Relaxed structures from a DFT study of these cases:
- tetrakis(dimethylamido)hafnium adsorbed on a full inhibitor layer of hexafluoroacetylacetone (enol) (bound by Hhfac → C5HO2F6* + ½ H2; 2.7 per nm²) on bare Cu(111)
- the reaction Hf(NMe2)4 → C8H23HfN4* + H* (by C-H scission; Hf(NMe2)4 = tetrakis(dimethylamido)hafnium) at a full inhibitor layer of hexafluoroacetylacetone (enol) (bound by Hhfac → C5HO2F6* + ½ H2; 2.7 per nm²) on bare Cu(111)
- the reaction [C5HF6O2]* + Hf(NMe2)4 → NMe2* + [C5HF6O2]Hf(NMe2)3* (Hf(NMe2)4 = tetrakis(dimethylamido)hafnium) at a full inhibitor layer of hexafluoroacetylacetone (enol) (bound by Hhfac → C5HO2F6* + ½ H2; 2.7 per nm²) on bare Cu(111)
- the reaction Hf(NMe2)4 → Hf(NMe2)3* + NMe2* (Hf(NMe2)4 = tetrakis(dimethylamido)hafnium) at a full inhibitor layer of hexafluoroacetylacetone (enol) (bound by Hhfac → C5HO2F6* + ½ H2; 2.7 per nm²) on bare Cu(111)
- tetrakis(dimethylamido)hafnium adsorbed on a full inhibitor layer of hexafluoroacetylacetone (enol) (bound by Hhfac → C5HO2F6* + ½ H2; 2.7 per nm²), less one molecule per cell, on bare Cu(111)
- the reaction Hf(NMe2)4 → C8H23HfN4* + H* (by C-H scission; Hf(NMe2)4 = tetrakis(dimethylamido)hafnium) at a full inhibitor layer of hexafluoroacetylacetone (enol) (bound by Hhfac → C5HO2F6* + ½ H2; 2.7 per nm²), less one molecule per cell, on bare Cu(111)
- the reaction Hf(NMe2)4 → Hf(NMe2)3* + NMe2* (Hf(NMe2)4 = tetrakis(dimethylamido)hafnium) at a full inhibitor layer of hexafluoroacetylacetone (enol) (bound by Hhfac → C5HO2F6* + ½ H2; 2.7 per nm²), less one molecule per cell, on bare Cu(111)
- the reaction [C5HF6O2]* + Hf(NMe2)4 → NMe2* + [C5HF6O2]Hf(NMe2)3* (Hf(NMe2)4 = tetrakis(dimethylamido)hafnium) at a full inhibitor layer of hexafluoroacetylacetone (enol) (bound by Hhfac → C5HO2F6* + ½ H2; 2.7 per nm²), less one molecule per cell, on bare Cu(111)

They can include metastable forms and reference structures, such as a clean host or a free molecule. Learned potentials proposed many of the starting structures, and made any amorphous part.

A slab (C23Cu108F18H27HfN4O6), relaxed in r2SCAN+rVV10 with the first 54 atoms held:
187
Lattice="13.0813 0 0 -6.5407 11.3288 0 0 0 27.5" pbc="T T F"
Cu 2.907 0 6
Cu 7.267 0 6
Cu 11.628 0 6
Cu 0.727 1.259 6
Cu 5.087 1.259 6
Cu 9.448 1.259 6
Cu -1.454 2.518 6
Cu 2.907 2.518 6
Cu 7.267 2.518 6
Cu 0.727 3.776 6
Cu 5.087 3.776 6
Cu 9.448 3.776 6
Cu -1.454 5.035 6
Cu 2.907 5.035 6
Cu 7.267 5.035 6
Cu -3.634 6.294 6
Cu 0.727 6.294 6
Cu 5.087 6.294 6
Cu -1.454 7.553 6
Cu 2.907 7.553 6
Cu 7.267 7.553 6
Cu -3.634 8.811 6
Cu 0.727 8.811 6
Cu 5.087 8.811 6
Cu -5.814 10.07 6
Cu -1.453 10.07 6
Cu 2.907 10.07 6
Cu 1.454 0 8.055
Cu 5.814 0 8.055
Cu 10.174 0 8.055
Cu -0.727 1.259 8.055
Cu 3.634 1.259 8.055
Cu 7.994 1.259 8.055
Cu 1.454 2.518 8.055
Cu 5.814 2.518 8.055
Cu 10.174 2.518 8.055
Cu -0.727 3.776 8.055
Cu 3.634 3.776 8.055
Cu 7.994 3.776 8.055
Cu -2.907 5.035 8.055
Cu 1.454 5.035 8.055
Cu 5.814 5.035 8.055
Cu -0.727 6.294 8.055
Cu 3.634 6.294 8.055
Cu 7.994 6.294 8.055
Cu -2.907 7.553 8.055
Cu 1.454 7.553 8.055
Cu 5.814 7.553 8.055
Cu -5.087 8.811 8.055
Cu -0.727 8.811 8.055
Cu 3.634 8.811 8.055
Cu -2.907 10.07 8.055
Cu 1.454 10.07 8.055
Cu 5.814 10.07 8.055
Cu 2.165 1.241 10.132
Cu 6.518 1.248 10.101
Cu 10.892 1.24 10.097
Cu 0.005 2.486 10.119
Cu 4.345 2.492 10.102
Cu 8.712 2.503 10.081
Cu 2.179 3.754 10.089
Cu 6.531 3.763 10.079
Cu 10.894 3.774 10.089
Cu -0.01 5.018 10.078
Cu 4.357 5.037 10.11
Cu 8.712 5.025 10.088
Cu -2.189 6.281 10.093
Cu 2.18 6.302 10.105
Cu 6.507 6.284 10.12
Cu -0.006 7.54 10.089
Cu 8.711 7.535 10.086
Cu -2.186 8.795 10.08
Cu 2.184 8.801 10.125
Cu 6.532 8.796 10.09
Cu -4.369 10.056 10.111
Cu -0.004 10.056 10.082
Cu 4.359 10.051 10.106
Cu -2.19 11.319 10.098
Cu 2.18 11.316 10.09
Cu 6.536 11.319 10.147
Cu 4.347 7.534 10.157
Cu 11.64 0.033 12.128
Cu 9.403 1.295 12.117
Cu 7.255 2.507 12.122
Cu 11.601 2.537 12.096
Cu 2.885 2.559 12.136
Cu 0.716 3.787 12.107
Cu 5.093 3.753 12.093
Cu 9.427 3.757 12.114
Cu -1.455 5.034 12.127
Cu 2.874 5.014 12.1
Cu 7.265 4.996 12.103
Cu 0.698 6.271 12.102
Cu 9.453 6.268 12.134
Cu -1.46 7.529 12.127
Cu 7.31 7.495 12.104
Cu -3.611 8.759 12.12
Cu 0.688 8.796 12.123
Cu 5.088 8.785 12.112
Cu -5.778 10.038 12.142
Cu -1.445 10.017 12.102
Cu 2.862 10.074 12.125
Cu -3.642 11.24 12.129
Cu 0.708 11.312 12.103
Cu 5.124 1.233 12.155
Cu 5.078 6.24 12.246
Cu 2.874 7.529 12.211
Cu 0.724 1.262 12.253
O 3.633 1.115 13.707
O 3.921 10.932 13.784
O 6.138 9.108 13.857
O 2.655 8.067 14.153
O 0.675 1.356 14.296
H -1.212 5.169 14.271
H 9.446 5.749 14.256
O 5.013 6.401 14.257
H 9.076 4.023 14.523
H -1.642 3.463 14.558
C 3.6 0.865 14.966
F 4.428 3.526 14.983
C 3.957 10.694 15.035
C -1.45 4.422 15.077
C 9.327 4.968 15.053
C 2.358 7.329 15.128
F 0.236 8.384 15.063
C 5.892 9.187 15.093
F -1.262 10.563 15.077
F 5.927 1.297 15.172
C 4.322 5.859 15.154
F 7.793 7.78 15.334
C 1.186 1.239 15.424
C 4.954 0.456 15.548
F 9.34 1.374 15.487
F 1.648 10.871 15.452
H 8.458 5.257 15.649
C 3.077 6.254 15.645
H -0.55 4.319 15.682
F 6.223 4.523 15.677
C 4.892 4.558 15.732
C 4.866 9.9 15.716
C 9.375 0.067 15.802
C 2.508 0.916 15.801
N -2.57 4.849 15.845
C 1.052 7.69 15.856
H -2.296 7.991 15.942
C 6.857 8.43 16.022
F 12.067 1.652 16.28
F 0.384 6.596 16.274
H 2.651 5.701 16.47
C 0.269 1.564 16.626
F 6.204 7.538 16.791
H 4.787 9.84 16.793
F 4.959 0.395 16.884
H 2.686 0.753 16.854
C -2.379 8.43 16.939
F 1.31 8.436 16.948
H -3.135 9.226 16.893
F 7.473 9.288 16.859
F 4.52 4.318 16.998
F 0.639 2.753 17.149
F 2.956 11.296 17.131
H -1.419 8.908 17.181
F 0.371 0.652 17.608
H 7.341 3.125 17.628
H 9.079 2.84 17.69
Hf -2.805 5.411 17.821
N -2.727 7.423 17.913
C 8.242 3.296 18.234
N 8.482 4.71 18.458
H 6.445 5.263 18.548
H -0.082 6.359 18.829
N -1.299 4.649 18.957
H 0.809 4.836 18.991
C 7.376 5.358 19.125
H 8.122 2.742 19.177
C -2.877 7.967 19.249
C -0.095 5.378 19.307
H 7.577 6.423 19.254
H -3.714 8.677 19.31
H -0.501 2.751 19.444
H 10.814 2.827 19.381
H -1.967 8.489 19.581
C -1.371 3.385 19.663
H -3.076 7.168 19.977
H 7.189 4.922 20.118
H -0.018 5.529 20.395
H -1.4 3.531 20.754

A slab (C23Cu108F18H27HfN4O6), relaxed in r2SCAN+rVV10 with the first 54 atoms held:
187
Lattice="13.0813 0 0 -6.5407 11.3288 0 0 0 27.5" pbc="T T F"
Cu 2.907 0 6
Cu 7.267 0 6
Cu 11.628 0 6
Cu 0.727 1.259 6
Cu 5.087 1.259 6
Cu 9.448 1.259 6
Cu -1.454 2.518 6
Cu 2.907 2.518 6
Cu 7.267 2.518 6
Cu 0.727 3.776 6
Cu 5.087 3.776 6
Cu 9.448 3.776 6
Cu -1.454 5.035 6
Cu 2.907 5.035 6
Cu 7.267 5.035 6
Cu -3.634 6.294 6
Cu 0.727 6.294 6
Cu 5.087 6.294 6
Cu -1.454 7.553 6
Cu 2.907 7.553 6
Cu 7.267 7.553 6
Cu -3.634 8.811 6
Cu 0.727 8.811 6
Cu 5.087 8.811 6
Cu -5.814 10.07 6
Cu -1.453 10.07 6
Cu 2.907 10.07 6
Cu 1.454 0 8.055
Cu 5.814 0 8.055
Cu 10.174 0 8.055
Cu -0.727 1.259 8.055
Cu 3.634 1.259 8.055
Cu 7.994 1.259 8.055
Cu 1.454 2.518 8.055
Cu 5.814 2.518 8.055
Cu 10.174 2.518 8.055
Cu -0.727 3.776 8.055
Cu 3.634 3.776 8.055
Cu 7.994 3.776 8.055
Cu -2.907 5.035 8.055
Cu 1.454 5.035 8.055
Cu 5.814 5.035 8.055
Cu -0.727 6.294 8.055
Cu 3.634 6.294 8.055
Cu 7.994 6.294 8.055
Cu -2.907 7.553 8.055
Cu 1.454 7.553 8.055
Cu 5.814 7.553 8.055
Cu -5.087 8.811 8.055
Cu -0.727 8.811 8.055
Cu 3.634 8.811 8.055
Cu -2.907 10.07 8.055
Cu 1.454 10.07 8.055
Cu 5.814 10.07 8.055
Cu 4.356 0 10.093
Cu 10.899 1.233 10.101
Cu 2.18 1.258 10.096
Cu 6.516 1.252 10.101
Cu -0.006 2.519 10.099
Cu 4.348 2.504 10.117
Cu 8.714 2.507 10.082
Cu 2.168 3.748 10.127
Cu 6.543 3.77 10.088
Cu 10.886 3.762 10.078
Cu 0.008 5.014 10.125
Cu 4.352 5.023 10.07
Cu 8.718 5.022 10.096
Cu -2.178 6.293 10.102
Cu 2.162 6.297 10.114
Cu 6.538 6.281 10.084
Cu -0.013 7.541 10.101
Cu 4.338 7.545 10.131
Cu 8.715 7.539 10.083
Cu -2.182 8.792 10.107
Cu 2.187 8.792 10.148
Cu 6.527 8.801 10.101
Cu -4.383 10.05 10.093
Cu -0.007 10.057 10.085
Cu 4.346 10.059 10.124
Cu 2.174 11.307 10.099
Cu 6.525 11.299 10.096
Cu 7.232 0.008 12.108
Cu 0.713 1.232 12.072
Cu 9.426 1.278 12.092
Cu 7.264 2.507 12.104
Cu 11.605 2.511 12.119
Cu 5.12 3.802 12.083
Cu 9.44 3.767 12.142
Cu -1.492 4.992 12.085
Cu 2.941 5.024 12.068
Cu 7.283 5.024 12.147
Cu 0.72 6.267 12.126
Cu 5.115 6.266 12.111
Cu 9.433 6.276 12.122
Cu 7.282 7.512 12.107
Cu -3.646 8.785 12.127
Cu 5.081 8.753 12.13
Cu 0.697 8.852 12.097
Cu -1.477 10.066 12.113
Cu -3.659 11.28 12.08
Cu 11.606 0.052 12.152
Cu 5.099 1.235 12.185
Cu 2.899 2.494 12.175
Cu 0.697 3.749 12.22
Cu 2.904 7.506 12.244
Cu -1.508 7.553 12.179
Cu -5.781 10.042 12.162
Cu 2.887 10.067 12.174
O 5.733 10.013 13.745
O -0.21 7.154 13.812
O 4.064 2.007 13.91
O 1.596 3.436 14.095
O 2.848 10.417 14.126
O 2.643 7.247 14.266
H 9.467 3.444 14.417
H 7.624 5.094 14.478
H 8.273 2.153 14.668
H 6.469 3.767 14.748
C 3.651 1.549 15.02
F -2.374 5.86 14.981
C -0.169 6.735 15.017
C 5.616 9.749 14.996
F -2.062 10.664 15.029
C 1.474 2.682 15.092
C 8.912 2.879 15.211
F 4.007 4.956 15.15
C 2.269 6.548 15.235
F 7.252 8.067 15.223
F -0.747 3.541 15.271
C 7.155 4.46 15.272
F -5.147 10.123 15.307
C 3.186 10.078 15.278
F 5.864 0.915 15.559
C 2.438 1.824 15.635
C 6.926 9.305 15.648
C 4.588 0.52 15.663
C 0.964 6.356 15.715
C -1.536 6.638 15.694
F 0.886 9.68 15.711
F -0.456 1.451 15.756
H 9.656 2.314 15.778
C 0.113 2.675 15.81
F -2.094 7.857 15.77
C 4.47 9.771 15.762
H 6.548 5.123 15.894
N 8.146 3.759 16.035
C 3.407 5.831 15.981
C 2.027 10.059 16.293
F 4.349 6.695 16.395
H 2.203 1.308 16.555
H 0.835 5.883 16.676
H 4.561 9.499 16.803
F 1.841 11.294 16.8
F -1.471 6.131 16.93
F 4.32 0.305 16.958
F 6.862 9.272 16.985
F 0.258 2.989 17.112
F 2.988 5.142 17.054
F 2.259 9.23 17.327
H 7.663 6.641 17.467
H 4.694 3.098 17.673
H -3.876 7.476 17.67
H 6.154 2.102 17.765
H 10.793 3.246 17.803
H 10.843 1.478 17.864
Hf 8.211 3.925 18.116
C 8.448 6.878 18.196
C 5.526 2.802 18.33
C 10.598 2.376 18.451
N 6.306 3.941 18.775
N 9.003 5.669 18.77
N 9.224 2.376 18.91
H 4.685 5.275 19.022
H 7.991 7.521 18.963
H 5.099 2.241 19.175
H 9.117 0.306 19.312
H 11.316 2.441 19.282
H -2.229 6.529 19.331
C 5.544 4.872 19.575
C 8.924 1.275 19.793
C -3.058 5.945 19.755
H 6.175 5.707 19.882
H 7.873 1.303 20.086
H -2.649 5.015 20.154
H 5.151 4.392 20.483
H -3.463 6.524 20.599
H 9.533 1.315 20.707

A slab (C15Cu108F18H3O6), relaxed in r2SCAN+rVV10 with the first 54 atoms held:
150
Lattice="13.0813 0 0 -6.5407 11.3288 0 0 0 25" pbc="T T F"
Cu 2.907 0 6
Cu 7.267 0 6
Cu 11.628 0 6
Cu 0.727 1.259 6
Cu 5.087 1.259 6
Cu 9.448 1.259 6
Cu -1.454 2.518 6
Cu 2.907 2.518 6
Cu 7.267 2.518 6
Cu 0.727 3.776 6
Cu 5.087 3.776 6
Cu 9.448 3.776 6
Cu -1.454 5.035 6
Cu 2.907 5.035 6
Cu 7.267 5.035 6
Cu -3.634 6.294 6
Cu 0.727 6.294 6
Cu 5.087 6.294 6
Cu -1.454 7.553 6
Cu 2.907 7.553 6
Cu 7.267 7.553 6
Cu -3.634 8.811 6
Cu 0.727 8.811 6
Cu 5.087 8.811 6
Cu -5.814 10.07 6
Cu -1.453 10.07 6
Cu 2.907 10.07 6
Cu 1.454 0 8.056
Cu 5.814 0 8.056
Cu 10.174 0 8.056
Cu -0.727 1.259 8.056
Cu 3.634 1.259 8.056
Cu 7.994 1.259 8.056
Cu 1.454 2.518 8.056
Cu 5.814 2.518 8.056
Cu 10.174 2.518 8.056
Cu -0.727 3.776 8.056
Cu 3.634 3.776 8.056
Cu 7.994 3.776 8.056
Cu -2.907 5.035 8.056
Cu 1.454 5.035 8.056
Cu 5.814 5.035 8.056
Cu -0.727 6.294 8.056
Cu 3.634 6.294 8.056
Cu 7.994 6.294 8.056
Cu -2.907 7.553 8.056
Cu 1.454 7.553 8.056
Cu 5.814 7.553 8.056
Cu -5.087 8.811 8.056
Cu -0.727 8.811 8.056
Cu 3.634 8.811 8.056
Cu -2.907 10.07 8.056
Cu 1.454 10.07 8.056
Cu 5.814 10.07 8.056
Cu 2.174 1.237 10.118
Cu 6.539 1.248 10.078
Cu 10.903 1.234 10.115
Cu -0.005 2.496 10.101
Cu 4.338 2.501 10.091
Cu 8.721 2.507 10.086
Cu 2.167 3.755 10.092
Cu 6.537 3.762 10.087
Cu 10.891 3.767 10.082
Cu -0.011 5.027 10.083
Cu 4.359 5.036 10.109
Cu 8.711 5.024 10.087
Cu -2.185 6.281 10.082
Cu 2.175 6.297 10.117
Cu 6.514 6.275 10.103
Cu -0.005 7.541 10.088
Cu 4.341 7.523 10.13
Cu 8.717 7.536 10.074
Cu -2.182 8.811 10.1
Cu 2.188 8.783 10.116
Cu 6.541 8.81 10.1
Cu -4.377 10.067 10.132
Cu -0.015 10.06 10.108
Cu 4.36 10.074 10.109
Cu -2.191 11.312 10.11
Cu 2.176 11.315 10.083
Cu 6.533 11.311 10.161
Cu 2.898 0 12.14
Cu 0.678 1.294 12.149
Cu 5.131 1.28 12.085
Cu 9.418 1.265 12.114
Cu 7.275 2.504 12.132
Cu 11.597 2.542 12.11
Cu 0.693 3.802 12.107
Cu 5.095 3.75 12.105
Cu 9.439 3.76 12.132
Cu -1.478 5.023 12.127
Cu 2.882 5.007 12.102
Cu 7.285 4.993 12.12
Cu 0.69 6.277 12.12
Cu 9.45 6.255 12.118
Cu -1.462 7.516 12.117
Cu 7.282 7.508 12.071
Cu -3.633 8.731 12.09
Cu 0.704 8.793 12.114
Cu 5.066 8.793 12.074
Cu 2.874 10.069 12.101
Cu 0.727 11.325 12.114
Cu 2.932 2.552 12.15
Cu 5.085 6.264 12.208
Cu 2.884 7.528 12.246
Cu -1.415 10.028 12.179
Cu 7.241 10.02 12.213
Cu 5.054 11.322 12.223
O 2.033 1.434 13.798
O -2.546 10.743 13.812
O 11.633 0.124 14.2
O 5.455 6.238 14.165
O 2.834 7.564 14.236
O -5.538 9.846 14.178
F 2.469 10.526 14.822
F 0.359 6.43 14.947
F 8.327 7.395 14.974
C 2.2 1.344 15.054
C 4.9 5.607 15.1
C 6.891 9.282 15.098
C 4.815 10.609 15.091
C -2.598 10.955 15.06
F 0.788 3.246 15.202
C 2.695 6.715 15.154
F 5.296 3.282 15.29
F 7.028 4.582 15.408
F -1.658 8.838 15.489
C 3.61 5.764 15.609
C 5.6 9.551 15.551
F -0.348 10.562 15.595
C 3.109 0.528 15.716
C 5.743 4.484 15.738
C 3.432 10.813 15.732
C 1.318 6.769 15.84
C 7.696 8.201 15.843
C 1.279 2.225 15.913
C -1.591 10.122 15.859
F 9.805 0.759 16.094
F 1.055 8.009 16.261
F 0.245 1.506 16.377
H 3.314 5.132 16.434
H 5.21 8.943 16.353
F 6.951 7.433 16.648
F -4.439 8.788 16.603
H 3.162 0.582 16.793
F 3.213 10.04 16.8
F 1.201 5.94 16.884
F 1.931 2.733 16.971
F 5.646 4.466 17.073
F -1.786 10.192 17.178

A slab (C23Cu108F18H27HfN4O6), relaxed in r2SCAN+rVV10 with the first 54 atoms held:
187
Lattice="13.0813 0 0 -6.5407 11.3288 0 0 0 27.5" pbc="T T F"
Cu 2.907 0 6
Cu 7.267 0 6
Cu 11.628 0 6
Cu 0.727 1.259 6
Cu 5.087 1.259 6
Cu 9.448 1.259 6
Cu -1.454 2.518 6
Cu 2.907 2.518 6
Cu 7.267 2.518 6
Cu 0.727 3.776 6
Cu 5.087 3.776 6
Cu 9.448 3.776 6
Cu -1.454 5.035 6
Cu 2.907 5.035 6
Cu 7.267 5.035 6
Cu -3.634 6.294 6
Cu 0.727 6.294 6
Cu 5.087 6.294 6
Cu -1.454 7.553 6
Cu 2.907 7.553 6
Cu 7.267 7.553 6
Cu -3.634 8.811 6
Cu 0.727 8.811 6
Cu 5.087 8.811 6
Cu -5.814 10.07 6
Cu -1.453 10.07 6
Cu 2.907 10.07 6
Cu 1.454 0 8.055
Cu 5.814 0 8.055
Cu 10.174 0 8.055
Cu -0.727 1.259 8.055
Cu 3.634 1.259 8.055
Cu 7.994 1.259 8.055
Cu 1.454 2.518 8.055
Cu 5.814 2.518 8.055
Cu 10.174 2.518 8.055
Cu -0.727 3.776 8.055
Cu 3.634 3.776 8.055
Cu 7.994 3.776 8.055
Cu -2.907 5.035 8.055
Cu 1.454 5.035 8.055
Cu 5.814 5.035 8.055
Cu -0.727 6.294 8.055
Cu 3.634 6.294 8.055
Cu 7.994 6.294 8.055
Cu -2.907 7.553 8.055
Cu 1.454 7.553 8.055
Cu 5.814 7.553 8.055
Cu -5.087 8.811 8.055
Cu -0.727 8.811 8.055
Cu 3.634 8.811 8.055
Cu -2.907 10.07 8.055
Cu 1.454 10.07 8.055
Cu 5.814 10.07 8.055
Cu 2.17 1.247 10.13
Cu 6.523 1.248 10.093
Cu 10.896 1.24 10.107
Cu 0.001 2.498 10.115
Cu 4.344 2.497 10.097
Cu 8.714 2.513 10.097
Cu 2.173 3.756 10.103
Cu 6.539 3.773 10.094
Cu 10.884 3.772 10.09
Cu -0.008 5.027 10.073
Cu 4.344 5.023 10.081
Cu 8.71 5.019 10.06
Cu -2.2 6.276 10.091
Cu 2.178 6.304 10.116
Cu 6.534 6.269 10.091
Cu 4.339 7.543 10.116
Cu 8.715 7.524 10.081
Cu 0.006 7.554 10.12
Cu -2.183 8.793 10.074
Cu 6.528 8.802 10.084
Cu 0.008 10.038 10.115
Cu -4.372 10.059 10.105
Cu 4.345 10.057 10.119
Cu -6.539 11.324 10.134
Cu -2.187 11.318 10.091
Cu 2.182 11.314 10.1
Cu 2.17 8.807 10.184
Cu 7.234 0.006 12.087
Cu 11.606 0.052 12.123
Cu 5.117 1.246 12.129
Cu 9.427 1.306 12.132
Cu 7.247 2.503 12.116
Cu 11.595 2.547 12.114
Cu 2.889 2.573 12.145
Cu 0.71 3.801 12.127
Cu 5.092 3.785 12.101
Cu -1.446 5.025 12.109
Cu 2.897 5.022 12.122
Cu 5.102 6.244 12.112
Cu 0.703 6.257 12.121
Cu -1.489 7.508 12.11
Cu 7.269 7.511 12.088
Cu -3.628 8.748 12.107
Cu 5.089 8.744 12.103
Cu -5.772 10.017 12.132
Cu -1.47 10.017 12.089
Cu -3.643 11.237 12.123
Cu 0.721 1.286 12.209
Cu 9.429 3.776 12.171
Cu 7.266 5.009 12.177
Cu 9.43 6.255 12.156
Cu 2.898 7.518 12.221
Cu 2.888 10.096 12.176
Cu 0.693 8.771 12.269
H 8.697 5.008 13.128
O 3.617 1.24 13.681
O 5.716 10.111 13.693
O 2.847 10.942 14.054
O 0.708 1.456 14.25
O 3.308 7.818 14.188
O 0.523 8.853 14.294
H -3.336 6.85 14.472
H -1.936 5.162 14.783
C 3.617 1.27 14.964
F -5.132 9.701 15.042
C 5.612 10.17 14.967
F -1.086 11.155 15.097
F 5.863 1.948 15.233
F 4.969 6.09 15.206
C 2.85 7.186 15.17
C 3.33 11.089 15.202
H 10.174 3.781 15.344
C 0.561 8.108 15.296
C 1.224 1.718 15.354
C 9.242 6.626 15.415
C 4.981 0.985 15.569
F 8.695 1.77 15.625
C -2.458 4.731 15.643
F -1.779 8.518 15.552
C 1.575 7.247 15.731
C 6.814 9.655 15.747
C 4.553 10.642 15.715
C 2.553 1.556 15.787
H 8.452 7.287 15.751
C 3.852 6.28 15.912
F -1.004 2.152 16.088
N 9.572 5.62 16.128
F 6.62 8.359 16.105
C 8.979 0.566 16.156
F 3.337 5.068 16.198
C -0.664 8.213 16.229
C 0.281 2.324 16.406
H -1.745 4.55 16.445
F 1.278 11.269 16.39
F 0.498 3.657 16.511
H 1.386 6.643 16.608
H 6.088 3.77 16.74
H 2.749 1.665 16.844
H 4.714 10.751 16.776
F 4.961 0.911 16.911
F -0.914 7.057 16.898
F 7.022 10.339 16.889
F 4.213 6.838 17.095
H 6.496 5.426 17.18
F -0.489 9.161 17.165
F 9.554 0.795 17.358
F 0.469 1.804 17.636
C 6.321 4.418 17.59
H -4.211 8.987 18.009
H 7.077 1.892 18.119
H 5.433 4.492 18.231
Hf 8.866 5.379 18.221
H 10.348 3.058 18.311
N 7.488 3.947 18.328
H -2.971 7.778 18.352
H -1.083 3.566 18.679
C -3.927 8.189 18.707
H 6.468 8.439 18.656
N 8.137 7.151 18.785
C 7.307 2.63 18.894
C 10.969 3.575 19.055
N -2.58 4.935 19.282
H 6.134 6.826 19.299
C 6.866 7.634 19.283
H 8.212 2.312 19.414
H 6.477 2.624 19.613
H -3.736 8.648 19.687
H -0.713 5.746 19.832
H 10.939 2.974 19.974
C -1.74 5.657 20.211
H 6.97 8.024 20.304
H -2.128 6.662 20.379
H -1.692 5.146 21.182
